Relaxed structures: Fm-3m BaS(100) on P-4m2 CdZnTe2(100) [zincblende (110)]

4 cells of BaS(100) on 3 of CdZnTe2(100), with [001] along [001]; the film is strained by +4.0% and −0.1% in the plane and −0.5% along its normal. The learned potential PET-MAD placed the film on the substrate, for up to three pairs of terminations. DFT then relaxed up to 6 Å on each side of the interface, with the rest of the substrate held and the rest of the film rigid, and the same atoms of each slab alone.

The interface (24 Ba, 15 Cd, 24 S, 30 Te and 15 Zn atoms), relaxed in r2SCAN+rVV10:
108
Lattice="0 6.3806 0 -13.2915 0 0 0 0 53.76" pbc="T T F"
Te -8.863 1.645 7.407
Te -4.432 1.645 7.407
Te -0.002 1.645 7.407
Zn -11.079 2.778 8.196
Zn -6.649 2.778 8.196
Zn -2.219 2.778 8.196
Cd -13.29 0.088 9.751
Cd -8.86 0.088 9.751
Cd -4.429 0.088 9.751
Te -11.077 4.718 9.921
Te -6.646 4.718 9.921
Te -2.216 4.718 9.921
Te -8.861 1.727 12.076
Te -4.431 1.727 12.076
Te 0 1.727 12.076
Zn -11.076 3.19 12.076
Zn -6.646 3.19 12.076
Zn -2.215 3.19 12.076
Cd -8.861 0 14.291
Cd -4.431 0 14.291
Cd 0 0 14.291
Te -11.076 4.653 14.291
Te -6.646 4.653 14.291
Te -2.215 4.653 14.291
Te -8.861 1.727 16.506
Te -4.431 1.727 16.506
Te 0 1.727 16.506
Zn -11.076 3.19 16.506
Zn -6.646 3.19 16.506
Zn -2.215 3.19 16.506
Cd -8.861 0 18.722
Cd -4.431 0 18.722
Cd 0 0 18.722
Te -11.076 4.653 18.722
Te -6.646 4.653 18.722
Te -2.215 4.653 18.722
Te -8.861 1.727 20.937
Te -4.431 1.727 20.937
Te 0 1.727 20.937
Zn -11.076 3.19 20.937
Zn -6.646 3.19 20.937
Zn -2.215 3.19 20.937
Te -11.141 4.705 23.08
Te -6.562 4.703 23.082
Cd -8.851 6.299 23.053
Te -2.207 4.635 23.157
Cd -4.344 0.089 23.253
Cd -0.069 0.088 23.253
Te -8.848 1.825 25.132
Zn -11.171 3.177 25.213
Zn -6.526 3.178 25.218
Zn -2.201 3.283 25.453
Te -4.386 1.711 25.568
Te -0.016 1.709 25.568
Cd -8.846 5.974 26.619
Te -10.956 4.466 27.459
Te -6.733 4.471 27.462
Te -2.199 4.863 27.525
Cd -13.044 6.263 27.799
Cd -4.642 6.266 27.799
S -12.312 0.023 30.381
S -5.363 0.024 30.383
Ba -8.834 6.18 30.438
Ba -12.228 3.121 30.504
Ba -5.445 3.122 30.502
S -8.833 2.955 30.667
Ba -2.191 6.236 30.7
S -2.188 2.955 30.79
S -8.833 6.227 33.617
Ba -8.832 3.046 33.683
S -12.149 3.103 33.672
S -5.517 3.103 33.671
Ba -12.149 6.285 33.693
Ba -5.514 6.285 33.694
Ba -2.187 3.061 33.773
S -2.188 6.238 33.779
Ba -12.154 3.071 36.886
S -8.831 3.071 36.886
Ba -5.508 3.071 36.886
S -2.185 3.071 36.886
S -12.154 6.262 36.886
Ba -8.831 6.262 36.886
S -5.508 6.262 36.886
Ba -2.185 6.262 36.886
S -12.154 3.071 40.065
Ba -8.831 3.071 40.065
S -5.508 3.071 40.065
Ba -2.185 3.071 40.065
Ba -12.154 6.262 40.065
S -8.831 6.262 40.065
Ba -5.508 6.262 40.065
S -2.185 6.262 40.065
Ba -12.148 3.073 43.254
S -8.834 3.075 43.26
Ba -5.502 3.073 43.254
S -2.189 3.075 43.26
S -12.157 6.265 43.26
Ba -8.825 6.264 43.254
S -5.511 6.265 43.26
Ba -2.179 6.264 43.254
S -12.152 3.07 46.367
Ba -8.829 3.068 46.362
S -5.507 3.07 46.367
Ba -2.184 3.068 46.362
Ba -12.152 6.259 46.362
S -8.829 6.26 46.367
Ba -5.507 6.259 46.362
S -2.184 6.26 46.367

The strained slab of Fm-3m BaS(100) alone (24 Ba and 24 S atoms), relaxed in r2SCAN+rVV10:
48
Lattice="0 6.3806 0 -13.2915 0 0 0 0 28.8" pbc="T T F"
Ba -12.146 3.058 6.512
S -8.824 3.058 6.506
Ba -5.503 3.055 6.51
S -2.176 3.057 6.508
S -12.148 6.248 6.509
Ba -8.825 6.246 6.51
S -5.503 6.25 6.506
Ba -2.173 6.249 6.512
S -12.15 3.062 9.618
Ba -8.822 3.061 9.622
S -5.505 3.062 9.615
Ba -2.176 3.062 9.621
Ba -12.143 6.252 9.623
S -8.829 6.252 9.616
Ba -5.498 6.251 9.619
S -2.18 6.253 9.617
Ba -12.148 3.059 12.813
S -8.825 3.059 12.813
Ba -5.503 3.059 12.813
S -2.18 3.059 12.813
S -12.148 6.249 12.813
Ba -8.825 6.249 12.813
S -5.503 6.249 12.813
Ba -2.18 6.249 12.813
S -12.148 3.059 15.992
Ba -8.825 3.059 15.992
S -5.503 3.059 15.992
Ba -2.18 3.059 15.992
Ba -12.148 6.249 15.992
S -8.825 6.249 15.992
Ba -5.503 6.249 15.992
S -2.18 6.249 15.992
Ba -12.142 3.061 19.181
S -8.829 3.062 19.187
Ba -5.497 3.061 19.181
S -2.183 3.062 19.187
S -12.152 6.252 19.187
Ba -8.819 6.251 19.181
S -5.506 6.252 19.187
Ba -2.174 6.251 19.181
S -12.146 3.057 22.294
Ba -8.824 3.056 22.289
S -5.501 3.057 22.294
Ba -2.178 3.056 22.289
Ba -12.146 6.246 22.289
S -8.823 6.248 22.294
Ba -5.501 6.246 22.289
S -2.178 6.248 22.294

The interface (24 Ba, 15 Cd, 24 S, 30 Te and 15 Zn atoms), relaxed in r2SCAN+rVV10:
108
Lattice="0 6.3806 0 -13.2915 0 0 0 0 53.76" pbc="T T F"
Te -11.08 4.465 7.337
Te -6.65 4.465 7.337
Te -2.219 4.465 7.337
Cd -8.865 5.92 8.057
Cd -4.434 5.92 8.057
Cd -0.004 5.92 8.057
Zn -11.079 3.23 9.643
Zn -6.648 3.23 9.643
Zn -2.218 3.23 9.643
Te -8.864 1.747 9.703
Te -4.434 1.747 9.703
Te -0.003 1.747 9.703
Cd -8.861 0 11.907
Cd -4.431 0 11.907
Cd 0 0 11.907
Te -11.076 4.653 11.907
Te -6.646 4.653 11.907
Te -2.215 4.653 11.907
Te -8.861 1.727 14.122
Te -4.431 1.727 14.122
Te 0 1.727 14.122
Zn -11.076 3.19 14.122
Zn -6.646 3.19 14.122
Zn -2.215 3.19 14.122
Cd -8.861 0 16.337
Cd -4.431 0 16.337
Cd 0 0 16.337
Te -11.076 4.653 16.337
Te -6.646 4.653 16.337
Te -2.215 4.653 16.337
Te -8.861 1.727 18.552
Te -4.431 1.727 18.552
Te 0 1.727 18.552
Zn -11.076 3.19 18.552
Zn -6.646 3.19 18.552
Zn -2.215 3.19 18.552
Cd -8.861 0 20.768
Cd -4.431 0 20.768
Cd 0 0 20.768
Te -11.076 4.653 20.768
Te -6.646 4.653 20.768
Te -2.215 4.653 20.768
Zn -11.06 3.149 22.923
Zn -2.236 3.15 22.924
Te -8.833 1.715 22.989
Te -4.462 1.716 22.989
Te -0.002 1.716 22.971
Zn -6.648 3.244 23.058
Te -11.021 4.707 25.058
Te -2.275 4.711 25.058
Cd -0.001 6.332 25.182
Cd -8.737 0.036 25.252
Cd -4.559 0.038 25.253
Te -6.648 4.582 25.389
Zn -11.074 2.725 26.695
Zn -2.229 2.731 26.7
Te -0.005 1.611 27.431
Te -8.889 1.643 27.53
Te -4.416 1.649 27.529
Zn -6.656 3.118 27.786
S -6.668 3.482 30.104
Ba -6.676 0.204 30.481
Ba -10.139 3.283 30.621
Ba -3.217 3.285 30.628
Ba -0.033 0.093 30.702
S -10.047 0.036 30.772
S -3.307 0.036 30.777
S -0.032 3.335 30.753
S -6.679 0.151 33.653
Ba -9.997 0.108 33.793
Ba -3.357 0.108 33.796
S -0.032 0.124 33.827
S -9.932 3.29 33.755
Ba -6.677 3.336 33.761
S -3.426 3.291 33.759
Ba -0.029 3.306 33.824
S -10.001 0.118 36.962
Ba -6.678 0.118 36.962
S -3.355 0.118 36.962
Ba -0.032 0.118 36.962
Ba -10.001 3.308 36.962
S -6.678 3.308 36.962
Ba -3.355 3.308 36.962
S -0.032 3.308 36.962
Ba -10.001 0.118 40.141
S -6.678 0.118 40.141
Ba -3.355 0.118 40.141
S -0.032 0.118 40.141
S -10.001 3.308 40.141
Ba -6.678 3.308 40.141
S -3.355 3.308 40.141
Ba -0.032 3.308 40.141
S -10.004 0.121 43.336
Ba -6.672 0.12 43.33
S -3.358 0.121 43.336
Ba -0.026 0.12 43.33
Ba -9.995 3.31 43.33
S -6.681 3.311 43.336
Ba -3.349 3.31 43.33
S -0.036 3.311 43.336
Ba -9.999 0.115 46.438
S -6.676 0.116 46.443
Ba -3.353 0.115 46.438
S -0.03 0.116 46.443
S -9.999 3.306 46.443
Ba -6.676 3.305 46.438
S -3.353 3.306 46.443
Ba -0.03 3.305 46.438
